Relaxed structures: amorphous SiO2/HfO2 with an oxide layer of 75% Mg and 25% U

Each slab has the added oxide between SiO2 below and HfO2 above. Learned potentials melted, quenched and relaxed it. DFT then relaxed only its middle, for up to 12 steps.

A slab (Hf24Mg6O108Si24U2), relaxed in r2SCAN:
164
Lattice="10.5 0 0 0 10.5 0 0 0 29" pbc="T T F"
O 0.8 4.905 5.388
O 2.121 7.28 5.372
O 0.813 2.128 5.733
O 10.127 7.461 5.743
O 3.674 9.359 5.677
O 4.831 1.484 5.781
O 3.021 3.514 5.849
Si 0.868 6.426 5.956
O 6.137 9.443 6.012
Si 1.425 3.586 6.136
O 0.05 10.174 6.146
Si 3.241 7.932 6.344
Si 4.831 10.38 6.255
Si 4.372 2.923 6.537
O 5.405 4.219 6.522
O 4.287 6.705 6.528
Si 9.913 8.779 6.696
O 6.742 6.724 6.765
Si 0.687 0.964 6.883
O 8.355 8.876 6.926
Si 6.857 8.357 7.008
Si 5.452 5.758 7.135
O 2.126 0.716 7.626
O 1.055 6.288 7.574
O 1.073 3.748 7.712
O 4.603 10.493 7.848
O 2.691 8.242 7.861
O 10.264 1.556 8.107
O 4.023 2.496 8.08
O 0.096 8.623 8.159
Si 3.498 0.993 8.478
Si 1.317 7.613 8.464
O 6.269 8.581 8.494
O 5.309 5.519 8.742
Si 0.381 2.865 8.866
O 9.599 3.306 9.827
O 1.575 2.663 9.943
O 3.237 0.654 10.001
O 1.574 7.188 9.99
Si 6.242 8.65 10.129
Si 5.448 5.829 10.3
O 6.391 7.109 10.616
O 4.758 9.11 10.563
O 6.181 4.502 10.84
O 3.941 6.076 10.857
O 7.285 9.616 10.931
Si 2.368 6.314 11.116
O 9.046 1.002 11.188
Si 3.871 10.28 11.197
Si 9.355 2.592 11.28
O 1.617 4.903 11.29
Si 1.643 3.299 11.444
O 4.777 0.815 12.042
Si 8.277 10.323 12.042
O 0.242 2.789 12.139
O 2.685 9.678 12.111
O 2.997 2.829 12.171
O 8.171 3.244 12.215
Si 6.728 4.129 12.312
O 2.143 7.159 12.478
Si 4.325 2.154 12.829
O 9.167 9.184 12.751
O 5.637 3.076 12.89
O 6.933 5.37 13.214
Si 2.762 8.494 13.247
O 7.721 0.616 13.406
Mg 0.013 7.994 13.441
O 9.752 6.232 13.741
O 4.261 8.366 13.778
Mg 7.782 6.658 14.234
Mg 8.496 2.325 14.278
O 3.965 1.812 14.355
O 1.128 4.208 14.409
O 1.619 8.665 14.36
Si 10.413 5.207 14.811
O 6.902 8.383 14.908
O 9.166 4.096 15.121
O 3.771 4.483 15.2
U 8.308 9.796 15.275
O 9.71 8.503 15.353
O 9.498 0.891 15.647
Mg 5.481 1.784 15.601
O 7.019 2.986 15.564
U 2.612 3.206 15.655
Hf 4.803 8.489 15.712
O 7.179 5.802 15.941
Si 7.792 4.315 16.024
O 0.287 6.024 16.138
O 6.75 0.357 16.199
O 3.385 7.185 16.194
Mg 1.41 7.833 16.164
O 1.543 1.732 16.258
O 3.912 10.063 16.329
O 4.157 2.298 16.964
O 5.621 7.795 17.524
O 2.234 4.388 17.62
O 8.228 4.375 17.608
O 1.523 9.672 17.607
Hf 0.037 0.589 17.682
O 8.733 9.804 17.663
O 5.194 5.032 17.925
Hf 3.42 6.152 17.91
Hf 3.303 0.676 17.971
O 8.75 7.043 18.014
Mg 10.429 6.044 18.14
Hf 6.936 6.262 18.102
O 1.586 7.043 18.062
Hf 7.207 0.699 18.237
O 5.27 0.103 18.406
O 9.058 1.807 18.456
O 1.346 1.68 18.73
O 6.719 2.421 19.158
O 3.638 2.32 19.449
Hf 1.891 3.46 19.388
Hf 8.561 3.505 19.377
Hf 5.118 3.635 19.373
O 3.635 7.568 19.367
Hf 8.822 8.52 19.431
Hf 1.631 8.572 19.413
Hf 5.235 8.817 19.385
O 10.438 4.438 19.551
O 6.886 7.59 19.685
O 10.434 10.04 19.689
O 7.01 4.888 19.836
O 3.277 10.034 19.781
O 3.417 4.885 19.869
O 10.461 7.477 19.897
O 7.198 10.081 19.869
O 1.713 3.692 21.486
O 5.21 3.694 21.488
O 8.711 3.689 21.49
O 1.712 8.94 21.502
O 5.21 8.942 21.502
O 8.711 8.938 21.5
O 1.712 0.966 21.689
O 5.215 0.967 21.691
O 8.712 0.961 21.694
O 1.712 6.219 21.686
O 5.217 6.218 21.691
O 8.714 6.216 21.687
Hf 3.463 5.106 21.972
Hf 6.965 5.104 21.975
Hf 10.463 5.104 21.972
Hf 3.462 10.354 21.985
Hf 6.961 10.352 21.987
Hf 10.464 10.352 21.985
Hf 1.714 2.443 23.071
Hf 5.213 2.442 23.072
Hf 8.713 2.438 23.073
Hf 1.713 7.685 23.081
Hf 5.215 7.687 23.083
Hf 8.714 7.685 23.081
O 3.459 3.735 23.442
O 6.959 3.731 23.444
O 10.466 3.733 23.442
O 3.463 1.295 23.502
O 6.963 1.293 23.507
O 10.463 1.294 23.503
O 3.463 6.54 23.501
O 6.968 6.538 23.505
O 10.462 6.538 23.502
O 3.462 8.98 23.457
O 6.958 8.979 23.458
O 10.463 8.98 23.457

A slab (Hf24Mg6O108Si24U2), relaxed in r2SCAN:
164
Lattice="10.5 0 0 0 10.5 0 0 0 29" pbc="T T F"
O 8.537 1.519 5.385
O 7.627 9.33 5.422
O 7.318 6.586 5.487
O 9.685 7.836 5.617
O 0.241 3.421 5.728
O 8.149 4.062 5.66
O 1.026 5.926 5.891
Si 9.214 2.897 6.044
O 5.529 4.662 6.032
Si 7.677 0.293 6.116
Si 8.112 7.9 6.052
Si 7.079 5.138 6.222
O 2.837 4.144 6.279
O 6.146 0.677 6.55
Si 1.261 4.443 6.529
Si 0.442 7.311 6.47
O 1.574 8.473 6.736
Si 4.309 4.074 6.958
O 4.557 2.524 7.27
O 8.451 0.153 7.534
O 9.367 2.627 7.642
O 7.882 7.853 7.673
O 7.405 5.312 7.814
Si 5.653 1.527 7.869
O 10.353 6.924 7.921
O 3.285 7.091 8.034
O 0.984 4.418 8.149
Si 2.449 8.462 8.12
Si 8.473 1.536 8.402
O 4.376 4.827 8.392
O 7.002 2.208 8.472
O 3.362 9.729 8.467
Si 7.291 6.694 8.662
O 5.745 7.101 8.81
Si 4.351 6.326 8.968
O 5.136 0.805 9.2
Si 0.183 7.448 9.449
O 1.386 8.503 9.353
O 9.022 1.137 9.849
Si 0.855 4.519 9.767
Si 3.932 10.431 9.763
O 0.852 6.155 10.198
O 7.753 6.406 10.186
O 9.935 3.96 10.315
O 2.733 0.824 10.382
O 9.553 8.078 10.421
O 4.114 6.299 10.545
O 2.057 4.095 10.729
O 4.484 9.273 10.745
O 0.299 0.034 11.426
Si 9.361 0.79 11.379
Si 8.443 7.322 11.379
Mg 2.526 5.964 11.515
Si 1.849 0.445 11.699
Si 9.393 3.701 11.843
Mg 5.573 6.72 11.82
O 7.077 8.231 11.814
O 8.096 0.04 12.065
O 9.619 2.134 12.211
O 7.927 4.109 12.169
O 2.569 9.633 12.298
Si 4.118 9.181 12.356
Mg 2.022 3.567 12.63
O 2.012 1.665 12.725
O 8.902 6.633 12.697
Si 7.018 9.582 12.801
O 0.089 4.368 12.862
O 4.148 7.675 12.885
O 5.439 10.021 12.916
O 2.986 5.186 13.243
O 5.922 5.869 13.557
Mg 7.757 5.288 13.651
O 7.494 9.346 14.318
Si 0.106 4.375 14.519
Hf 4.22 6.097 14.497
Mg 2.054 1.316 14.597
O 2.639 9.949 14.717
O 1.307 3.313 14.82
O 6.467 3.589 15.027
O 9.07 4.131 15.004
O 0.541 5.833 15.094
O 2.713 7.212 15.742
O 5.264 7.852 15.767
O 9.022 1.4 15.856
O 0.534 8.51 15.871
Si 1.707 9.706 15.943
O 3.556 1.672 16.001
U 7.622 2.621 15.976
O 4.09 4.737 16.047
Si 1.129 6.975 16.044
O 0.916 0.631 16.11
Hf 6.912 8.962 16.147
O 6.163 0.897 16.288
Mg 2.551 3.446 16.33
O 8.201 7.574 16.68
O 2.682 9.504 17.294
Hf 4.038 7.832 17.405
U 4.568 1.109 17.593
O 0.959 2.913 17.642
O 0.591 6.743 17.6
Hf 10.288 1.311 17.68
O 6.069 3.167 17.712
O 5.461 9.483 17.835
O 8.128 9.887 17.774
O 3.053 6.125 17.881
O 5.629 6.455 17.999
Hf 9.569 8.242 17.997
O 8.537 2.291 18.112
O 3.479 2.945 18.116
Hf 4.5 4.736 18.171
O 0.224 9.881 18.209
O 8.203 4.842 19.138
O 3.35 0.699 19.162
Hf 7.236 3.149 19.394
Hf 1.786 6.337 19.433
Hf 7.02 6.389 19.449
O 3.054 8.103 19.383
Hf 1.867 9.698 19.403
Hf 6.884 9.671 19.381
Hf 1.844 3.093 19.469
O 8.298 7.982 19.505
O 6.121 1.104 19.619
O 0.656 1.287 19.774
O 3.119 4.697 19.787
O 0.598 4.64 19.9
O 5.777 4.608 19.9
O 0.524 8.046 19.9
O 5.806 8.122 19.986
O 1.733 2.872 21.546
O 6.98 2.877 21.526
O 1.731 6.377 21.549
O 6.978 6.381 21.528
O 1.732 9.879 21.547
O 6.978 9.888 21.524
O 4.451 2.879 21.73
O 9.705 2.874 21.733
O 4.449 6.381 21.726
O 9.706 6.377 21.736
O 4.449 9.88 21.727
O 9.705 9.876 21.732
Hf 0.323 1.125 22.028
Hf 5.568 1.13 22.008
Hf 0.32 4.625 22.031
Hf 5.567 4.63 22.009
Hf 0.321 8.128 22.03
Hf 5.566 8.132 22.007
Hf 2.987 2.876 23.128
Hf 8.228 2.875 23.114
Hf 2.987 6.378 23.128
Hf 8.228 6.378 23.115
Hf 2.987 9.878 23.129
Hf 8.229 9.879 23.113
O 1.692 1.129 23.505
O 4.136 1.127 23.546
O 6.936 1.134 23.485
O 9.378 1.124 23.547
O 1.69 4.627 23.505
O 4.135 4.629 23.543
O 6.935 4.632 23.482
O 9.374 4.625 23.546
O 1.692 8.129 23.506
O 4.136 8.128 23.545
O 6.936 8.137 23.478
O 9.376 8.128 23.548

A slab (Hf24Mg6O108Si24U2), relaxed in r2SCAN:
164
Lattice="10.5 0 0 0 10.5 0 0 0 29" pbc="T T F"
O 0.289 7.352 5.44
O 8.168 8.371 5.439
O 7.539 0.433 5.599
O 8.546 5.795 5.648
O 2.95 8.216 5.645
O 5.524 9.154 5.57
O 7.878 3.098 5.974
Si 9.219 7.242 5.973
Si 7.068 9.426 6.04
O 3.415 0.221 6.301
O 10.325 4.081 6.345
Si 4.06 9.236 6.3
O 9.895 1.526 6.367
Si 1.636 7.568 6.367
Si 8.265 1.59 6.476
O 1.94 2.366 6.494
Si 8.732 4.411 6.467
Si 0.412 2.685 6.91
O 2.099 6.208 7.139
Si 2.875 1.327 7.344
O 9.375 7.399 7.59
O 1.203 8.597 7.556
O 7.112 9.356 7.672
O 4.313 8.902 7.851
O 4.19 2.051 7.99
O 8.316 4.594 8.011
O 7.849 1.303 8.054
O 9.588 9.929 8.304
Si 10.303 8.498 8.354
O 1.874 0.763 8.534
O 0.317 2.795 8.539
O 5.764 4.244 8.54
O 3.12 4.274 8.565
Si 2.657 5.803 8.614
Si 8.041 10.284 8.64
Si 4.426 3.384 8.893
Si 7.209 4.565 9.133
O 3.954 6.67 9.07
Si 4.14 8.287 9.331
Si 0.985 1.652 9.599
O 1.568 5.949 9.763
O 7.269 6.018 9.857
O 0.076 8.088 9.879
O 2.983 9.188 10.116
O 7.39 10.237 10.101
O 7.621 3.441 10.232
O 5.449 8.405 10.31
O 4.514 3.102 10.48
O 10.232 1.291 10.616
O 4.79 0.402 10.681
O 2.254 1.51 10.676
Si 0.567 6.772 10.709
O 9.811 5.726 10.844
Si 3.192 0.146 10.932
Si 6.03 9.826 10.924
Si 8.322 6.292 11.084
O 8.296 7.763 11.567
Si 7.648 3.576 11.827
Si 4.722 3.336 12.074
O 1.142 7.168 12.145
Si 9.782 1.44 12.202
O 7.626 5.175 12.185
O 6.337 2.761 12.403
O 8.992 2.913 12.434
O 4.72 4.878 12.431
Mg 5.912 6.302 12.476
O 6.348 9.819 12.473
O 2.786 10.334 12.473
O 8.694 0.432 12.804
O 3.829 2.392 13.021
Mg 1.712 8.821 13.147
Mg 8.298 8.915 13.116
O 0.556 1.644 13.162
Mg 6.796 0.956 13.348
O 6.832 7.415 13.657
Mg 0.244 6.716 13.912
Hf 2.354 1.374 14.017
O 10.298 8.678 14.01
O 9.829 5.016 14.219
O 1.986 7.294 14.844
O 1.978 10.134 14.845
O 7.497 3.402 14.939
U 9.468 3.376 15.077
O 5.994 1.152 15.162
Si 6.464 7.701 15.168
O 1.052 3.089 15.284
O 4.88 7.529 15.446
O 7.08 9.193 15.451
O 3.447 2.063 15.756
Hf 0.808 8.81 15.842
O 3.806 4.669 15.878
U 5.437 2.913 16.049
O 9.273 1.739 16.135
O 7.298 6.639 16.08
Hf 3.306 6.642 16.234
O 9.949 7.283 16.19
Si 8.717 6.494 16.81
Hf 2.294 3.488 16.857
Hf 6.582 10.424 16.948
O 9.052 4.874 16.981
O 6.049 4.32 17.208
O 0.638 10.189 17.317
O 1.873 5.391 17.407
O 2.087 7.995 17.407
O 6.139 1.796 17.551
O 5.179 9.442 17.817
O 8.306 10.141 18.02
Hf 9.891 1.239 18.1
O 1.139 2.348 18.144
O 4.73 6.593 18.124
O 3.798 3.181 18.303
O 8.47 6.91 18.38
O 8.86 2.758 18.798
Hf 4.943 4.77 18.934
Hf 8.681 4.649 19.033
Hf 1.638 9.495 19.017
Hf 1.603 6.483 19.144
Hf 4.964 8.211 19.338
O 0.226 8.01 19.394
Hf 8.742 8.675 19.42
Mg 2.51 2.127 19.563
O 10.308 0.005 19.719
O 3.035 0.26 19.673
O 6.792 5.019 19.724
O 10.451 5.283 19.692
O 2.99 8.083 19.709
O 3.183 5.291 19.795
O 6.833 8.693 19.914
O 1.554 6.772 21.346
O 5.061 6.77 21.348
O 8.563 6.769 21.348
O 1.562 1.524 21.352
O 5.058 1.521 21.351
O 8.561 1.519 21.351
O 1.559 4.246 21.542
O 5.061 4.244 21.542
O 8.561 4.241 21.538
O 1.561 9.498 21.543
O 5.06 9.494 21.54
O 8.561 9.494 21.539
Hf 3.311 0.115 21.834
Hf 6.811 0.112 21.833
Hf 10.311 0.114 21.834
Hf 3.31 5.362 21.83
Hf 6.812 5.361 21.831
Hf 10.309 5.364 21.83
Hf 1.56 2.779 22.935
Hf 5.06 2.776 22.933
Hf 8.56 2.777 22.933
Hf 1.559 8.026 22.931
Hf 5.06 8.027 22.93
Hf 8.561 8.026 22.931
O 3.311 1.487 23.307
O 6.81 1.485 23.302
O 10.311 1.486 23.306
O 3.306 6.737 23.298
O 6.812 6.735 23.3
O 10.31 6.735 23.304
O 3.31 3.928 23.36
O 6.812 3.927 23.361
O 10.308 3.928 23.36
O 3.311 9.177 23.36
O 6.809 9.176 23.359
O 10.309 9.177 23.36

A slab (Hf24Mg6O108Si24U2), relaxed in r2SCAN:
164
Lattice="10.5 0 0 0 10.5 0 0 0 28" pbc="T T F"
O 8.62 4.161 5.011
O 5.714 4.137 5.204
O 0.747 5.16 5.169
O 2.702 7.331 5.297
O 5.277 7.773 5.483
O 3.892 2.138 5.631
O 7.341 6.293 5.62
Si 7.195 4.681 5.682
Si 10.064 4.243 5.831
O 3.81 9.864 5.808
O 3.202 4.806 5.92
Si 2.022 5.938 5.886
Si 4.367 3.67 6.054
Si 3.845 8.242 6.051
O 0.061 2.708 6.18
Si 6.628 7.547 6.337
O 7.486 8.92 6.269
O 9.301 0.423 6.449
Si 3.911 0.792 6.589
Si 8.727 9.537 7.1
O 7.202 4.192 7.22
O 9.757 8.275 7.183
Si 9.943 1.676 7.304
O 9.688 4.899 7.282
O 1.394 6.51 7.269
O 2.667 0.768 7.6
O 5.21 1.019 7.585
O 4.679 3.568 7.643
O 3.847 7.892 7.655
O 6.277 7.185 7.904
Si 0.535 7.675 7.989
Si 8.517 4.153 8.139
O 1.433 8.998 8.233
O 8.979 2.593 8.256
O 0.371 0.977 8.436
Si 1.675 0.043 8.637
Si 5.148 2.332 8.572
O 8.257 10.079 8.551
Si 4.896 7.31 8.762
O 4.46 5.936 9.438
O 0.319 6.804 9.384
O 3.807 2.202 9.533
O 6.414 2.656 9.537
O 1.739 4.182 9.546
O 8.261 4.946 9.501
O 4.864 8.362 9.976
Si 7.98 10.296 10.118
O 6.349 10.432 10.123
O 1.925 0.173 10.208
Si 1.031 5.562 10.211
Si 2.816 3.219 10.345
O 8.368 1.28 10.72
Si 7.174 2.371 10.956
Si 3.921 5.725 10.981
O 2.328 6.152 10.996
Si 5.338 9.515 10.954
O 3.963 4.101 11.139
O 10.294 4.958 11.109
Si 8.663 5.068 11.072
O 8.501 9.133 11.092
O 4.106 10.434 11.445
O 2.209 2.432 11.599
Si 2.497 10.232 11.642
O 7.851 3.72 11.68
O 8.127 6.376 11.822
O 1.859 8.758 11.8
O 4.79 6.401 12.087
O 6.164 1.928 12.155
O 6.065 9.11 12.337
Mg 4.114 2.121 12.558
Hf 7.848 8.167 12.752
O 2.354 0.451 13.115
Mg 1.118 1.996 13.159
O 0.816 6.758 13.164
Si 1.65 8.157 13.294
Mg 6.432 0.368 13.42
Mg 6.661 3.429 13.673
Mg 4.624 6.932 13.844
O 8.207 9.934 13.819
O 3.185 8.247 13.934
O 4.7 3.367 13.966
O 9.707 4.674 13.954
Si 10.182 6.192 14.194
O 8.926 7.241 14.338
O 0.858 9.095 14.318
O 4.747 0.63 14.441
O 1.876 3.253 14.422
O 10.126 1.941 14.465
O 6.379 7.756 14.476
O 6.553 5.205 14.632
O 7.171 1.787 14.817
O 3.36 5.903 15.137
Hf 3.14 10.032 15.073
Hf 8.933 0.556 15.249
Hf 3.521 3.78 15.415
Hf 0.168 3.714 15.457
O 0.311 6.166 15.695
U 7.097 6.534 15.901
Mg 0.255 8.179 15.914
O 1.924 0.548 16.132
Hf 5.804 1.208 16.304
O 9.913 9.798 16.596
O 1.768 4.303 16.724
O 2.123 8.363 16.723
O 4.602 10.104 16.705
O 7.556 0.206 16.776
O 4.251 2.467 16.827
O 8.037 5.087 16.827
O 4.671 4.948 16.961
O 5.032 7.526 16.976
O 9.694 2.979 17.077
U 3.16 6.492 17.058
O 8.046 7.773 17.206
O 6.6 2.472 17.881
Hf 1.284 10.423 17.913
Hf 8.314 9.492 18.196
O 1.352 1.779 18.381
Hf 8.221 3.76 18.363
Hf 4.637 8.98 18.447
Hf 1.152 3.645 18.545
Hf 4.935 3.638 18.476
O 3.296 7.246 18.772
O 3.015 4.514 18.948
O 6.425 9.797 18.947
O 3.017 10.052 18.936
O 9.96 4.67 19.013
O 6.506 4.782 18.994
O 10.007 10.155 19.011
O 1.246 3.517 20.624
O 4.744 3.523 20.622
O 8.252 3.517 20.624
O 1.249 8.767 20.632
O 4.748 8.771 20.63
O 8.257 8.766 20.633
O 1.244 0.794 20.827
O 4.746 0.796 20.822
O 8.249 0.793 20.826
O 1.247 6.045 20.825
O 4.748 6.049 20.817
O 8.249 6.046 20.822
Hf 2.998 4.935 21.106
Hf 6.497 4.936 21.105
Hf 9.998 4.932 21.11
Hf 2.995 10.183 21.114
Hf 6.496 10.184 21.114
Hf 9.998 10.181 21.118
Hf 1.245 2.272 22.212
Hf 4.745 2.272 22.206
Hf 8.247 2.27 22.21
Hf 1.248 7.518 22.216
Hf 4.75 7.519 22.212
Hf 8.251 7.517 22.215
O 2.996 1.127 22.637
O 6.494 1.126 22.634
O 9.995 1.124 22.64
O 2.995 3.567 22.581
O 6.494 3.566 22.576
O 9.996 3.566 22.586
O 3.002 6.372 22.634
O 6.498 6.373 22.633
O 9.997 6.371 22.638
O 2.997 8.815 22.588
O 6.499 8.815 22.586
O 10.001 8.813 22.595

A slab (Hf24Mg6O108Si24U2), relaxed in r2SCAN:
164
Lattice="10.5 0 0 0 10.5 0 0 0 29" pbc="T T F"
O 6.755 5.609 5.396
O 3.919 6.022 5.387
O 9.316 6.219 5.404
O 10.026 8.776 5.403
O 8.464 3.611 5.571
O 1.366 6.71 5.569
O 8.96 0.891 5.785
Si 8.218 5.173 5.97
Si 10.4 7.28 5.971
O 2.693 2.35 6.083
O 5.055 3.831 6.138
Si 5.292 5.45 6.07
O 0.951 0.298 6.251
Si 9.948 10.167 6.253
Si 2.692 6.386 6.421
Si 8.991 2.382 6.49
O 4.995 1.237 6.778
Si 1.38 1.749 6.849
Si 4.161 2.634 6.755
O 0.071 2.704 6.762
O 3.12 7.67 7.315
O 5.401 6.365 7.437
O 5.299 9.043 7.389
O 2.547 5.173 7.514
O 8.339 5.241 7.589
O 10.437 7.407 7.602
O 8.08 2.36 7.844
O 9.418 9.768 7.751
Si 5.199 0.071 7.904
Si 4.609 7.704 7.972
O 3.86 3.095 8.277
O 1.715 1.569 8.412
O 6.625 0.3 8.612
Si 9.597 8.398 8.601
Si 3.162 4.442 8.842
O 3.906 0.121 8.882
O 8.208 7.57 8.871
Si 8.342 5.941 9.03
Si 7.203 1.778 9.05
O 6.073 2.822 9.395
O 9.897 5.648 9.547
Si 2.62 0.812 9.589
O 1.745 4.164 9.613
O 4.373 7.815 9.593
O 4.111 5.335 9.747
O 1.865 6.74 9.977
O 10.092 8.933 10.046
Si 0.87 5.431 10.116
O 7.403 5.376 10.222
Si 3.459 6.71 10.347
O 8.086 1.699 10.428
O 1.873 10.055 10.38
O 2.983 1.863 10.838
Mg 6.633 3.025 11.159
Si 0.583 9.474 11.22
O 0.691 5.101 11.672
Mg 9.289 1.56 11.817
O 5.418 1.671 11.941
Si 7.519 5.567 11.859
O 3.59 6.561 11.943
Si 3.966 2.32 12.081
O 4.314 3.942 12.096
O 8.638 6.714 12.104
O 0.185 0.249 12.204
O 0.552 8.112 12.199
O 6.055 6.035 12.35
O 7.725 4.083 12.492
Si 4.571 5.473 12.666
Mg 6.253 0.436 13.018
Si 9.868 7.285 13.015
O 10.166 3.088 13.065
Si 0.4 4.569 13.128
O 8.062 1.034 13.282
Mg 1.289 1.875 13.442
O 3.253 1.845 13.482
O 10.323 5.921 13.856
O 6.829 9.249 13.862
O 1.722 4.164 13.954
O 9.339 8.321 14.097
Mg 8.315 2.869 14.168
O 4.295 5.483 14.236
O 4.259 8.394 14.159
Hf 8.705 10.094 14.599
O 5.31 0.641 14.797
O 9.498 1.486 15.264
U 5.45 9.06 15.348
O 1.63 1.546 15.406
Hf 2.789 5.037 15.379
Hf 3.694 1.447 15.699
O 7.233 3.19 15.757
O 0.2 9.869 15.794
O 6.529 7.045 15.899
Si 0.276 0.95 16.062
O 3.545 3.432 16.197
Mg 1.883 8.761 16.201
O 3.527 9.939 16.205
O 7.515 9.945 16.228
O 2.602 6.846 16.298
O 1.169 4.739 16.974
O 5.652 1.34 17.632
O 0.291 1.51 17.589
Hf 6.826 3.205 17.558
O 5.569 4.985 17.649
U 7.089 6.537 17.686
O 0.957 8.187 17.827
O 5.907 8.645 17.822
O 3.1 1.715 17.963
Hf 1.694 3.108 18.017
O 8.055 4.843 18.032
Hf 7.165 10.457 18.131
Hf 1.771 6.348 18.157
O 8.641 7.54 18.337
O 8.1 1.843 18.491
O 2.77 4.492 19.001
O 3.537 6.895 19.004
O 8.795 10 19.136
Hf 4.455 1.24 19.337
Hf 10.222 8.461 19.338
Hf 9.88 1.281 19.426
Hf 4.603 5.035 19.438
Hf 4.633 8.504 19.428
O 3.469 10.013 19.42
O 0.67 2.884 19.734
O 5.496 3.17 19.701
O 5.979 6.642 19.794
O 5.987 10.273 19.841
O 0.686 6.716 19.859
O 0.634 10.223 19.894
O 4.696 1.417 21.504
O 9.946 1.422 21.501
O 4.7 4.918 21.504
O 9.949 4.923 21.503
O 4.702 8.423 21.507
O 9.953 8.415 21.504
O 1.971 1.417 21.697
O 7.22 1.418 21.7
O 1.974 4.918 21.699
O 7.224 4.919 21.698
O 1.979 8.417 21.698
O 7.227 8.416 21.7
Hf 0.857 3.168 21.985
Hf 6.106 3.169 21.988
Hf 0.859 6.668 21.988
Hf 6.11 6.667 21.988
Hf 0.859 10.166 21.984
Hf 6.107 10.166 21.989
Hf 3.442 1.416 23.086
Hf 8.691 1.418 23.085
Hf 3.442 4.915 23.088
Hf 8.694 4.918 23.087
Hf 3.445 8.416 23.089
Hf 8.696 8.417 23.088
O 2.293 3.165 23.514
O 4.733 3.167 23.456
O 7.543 3.17 23.515
O 9.984 3.17 23.454
O 2.296 6.668 23.517
O 4.737 6.665 23.457
O 7.547 6.667 23.517
O 9.987 6.668 23.459
O 2.295 10.166 23.513
O 4.737 10.168 23.462
O 7.545 10.166 23.514
O 9.986 10.17 23.452

A slab (Hf24Mg6O108Si24U2), relaxed in r2SCAN:
164
Lattice="10.5 0 0 0 10.5 0 0 0 29" pbc="T T F"
O 10.09 9.16 5.426
O 9.346 1.275 5.511
O 10.116 6.56 5.496
O 9.196 4.045 5.642
O 2.081 8.043 5.736
Si 0.441 7.893 6.008
O 7.469 5.895 6.176
Si 9.2 10.285 6.202
Si 9.087 5.543 6.287
O 4.703 9.292 6.326
O 7.614 9.796 6.299
Si 9.341 2.633 6.431
O 5.853 1.203 6.492
O 4.55 5.86 6.483
Si 3.198 8.731 6.808
Si 6.062 10.117 6.838
Si 6.083 5.442 6.95
O 5.995 3.833 6.954
O 0.166 2.857 7.333
Si 6.465 2.39 7.436
O 8.076 2.392 7.411
O 2.293 9.936 7.402
O 0.282 7.858 7.649
O 10.027 10.475 7.607
Si 3.392 6.002 7.684
O 1.754 5.787 7.751
O 9.614 5.577 7.864
O 3.493 7.612 7.961
Si 1.002 10.329 8.302
O 6.267 6.156 8.393
Si 0.398 6.431 8.46
O 6.15 9.936 8.454
O 3.85 4.76 8.654
O 1.461 1.271 8.883
Si 0.568 2.601 8.875
O 6.029 2.026 8.953
O 1.515 3.756 9.468
Si 5.971 0.522 9.624
O 9.764 2.566 9.834
O 0.904 9.625 9.839
Si 2.976 4.268 9.998
Si 6.489 6.224 10.008
O 0.152 6.732 10.002
O 8.111 5.909 10.208
O 4.515 0.423 10.307
O 6.333 7.838 10.313
O 3.811 2.997 10.656
O 7.067 10.423 10.706
Si 9.264 6.785 10.829
O 5.719 5.337 11.038
O 2.832 5.28 11.202
O 8.715 8.272 11.235
Si 7.15 8.867 11.228
Si 3.748 1.506 11.281
Si 1.065 10.405 11.278
O 2.222 1.004 11.351
Si 9.711 2.277 11.409
O 10.244 0.784 11.679
O 8.184 2.407 11.931
O 0.026 3.481 12.264
Mg 4.382 4.756 12.256
O 9.792 6.161 12.267
O 1.362 9.378 12.539
O 4.42 1.404 12.704
O 6.435 8.88 12.706
Si 10.025 4.765 13.102
Mg 4.969 10.171 13.181
Si 7.909 2.695 13.49
O 8.555 4.253 13.73
Mg 10.075 7.658 13.655
O 8.955 9.326 13.698
O 6.379 2.807 13.836
Si 1.833 9.587 14.137
O 4.401 4.444 14.214
O 8.706 1.638 14.393
O 0.173 5.429 14.431
O 3.416 9.807 14.459
O 8.235 6.963 14.56
O 1.078 0.433 14.728
O 1.208 8.189 14.744
O 6.168 0.001 14.782
U 7.462 8.941 14.756
Si 5.483 3.574 14.959
Hf 10.11 1.222 15.699
Hf 8.631 5.236 15.709
Mg 4.58 0.486 15.832
Mg 1.117 6.535 15.812
O 6.649 4.42 15.853
O 9.67 3.482 16.096
O 6.236 8.311 16.108
O 5.082 2.491 16.183
O 9.49 9.796 16.222
O 9.789 6.8 16.559
O 0.429 1.689 17.506
O 1.506 7.143 17.654
O 4.409 10.072 17.723
Hf 6.329 3.543 17.814
O 8.146 4.844 17.781
U 9.734 8.538 17.831
O 8.018 2.25 17.856
O 1.068 4.456 17.945
O 4.467 7.421 17.928
O 1.092 9.667 17.938
O 7.755 9.967 17.946
O 4.519 4.52 17.97
O 7.9 7.497 17.976
Hf 9.789 3.368 18.163
Mg 2.809 3.582 18.246
Hf 6.177 8.603 18.21
Hf 2.823 8.513 18.342
O 2.734 1.821 19.047
O 5.927 1.949 19.113
Hf 0.923 0.737 19.298
Hf 7.912 0.852 19.334
Hf 4.397 0.736 19.432
Hf 1.123 5.902 19.369
Hf 4.522 5.958 19.403
Hf 8.003 6.049 19.441
O 9.913 7.219 19.423
O 9.771 1.935 19.702
O 6.399 4.626 19.733
O 6.23 7.158 19.7
O 9.695 9.906 19.687
O 9.737 4.715 19.844
O 2.771 7.178 19.817
O 2.771 4.67 19.907
O 2.751 9.887 19.89
O 6.12 9.933 19.868
O 4.499 0.549 21.515
O 0.987 0.555 21.51
O 7.999 0.554 21.512
O 0.982 5.802 21.507
O 4.498 5.799 21.509
O 7.986 5.805 21.51
O 0.988 3.279 21.701
O 4.49 3.273 21.699
O 7.988 3.278 21.703
O 0.993 8.529 21.697
O 4.495 8.526 21.702
O 7.994 8.527 21.707
Hf 2.739 4.392 21.988
Hf 6.239 4.396 21.993
Hf 9.737 4.397 21.991
Hf 2.744 9.645 21.994
Hf 6.246 9.645 21.996
Hf 9.743 9.649 21.994
Hf 0.988 1.812 23.092
Hf 4.492 1.811 23.093
Hf 7.991 1.811 23.093
Hf 0.99 7.062 23.087
Hf 4.493 7.059 23.091
Hf 7.992 7.059 23.095
O 2.741 0.52 23.461
O 6.247 0.521 23.465
O 9.744 0.521 23.468
O 2.74 2.961 23.518
O 6.237 2.962 23.522
O 9.738 2.963 23.52
O 2.74 5.769 23.453
O 6.241 5.77 23.466
O 9.737 5.771 23.463
O 2.741 8.209 23.519
O 6.241 8.211 23.524
O 9.746 8.212 23.52
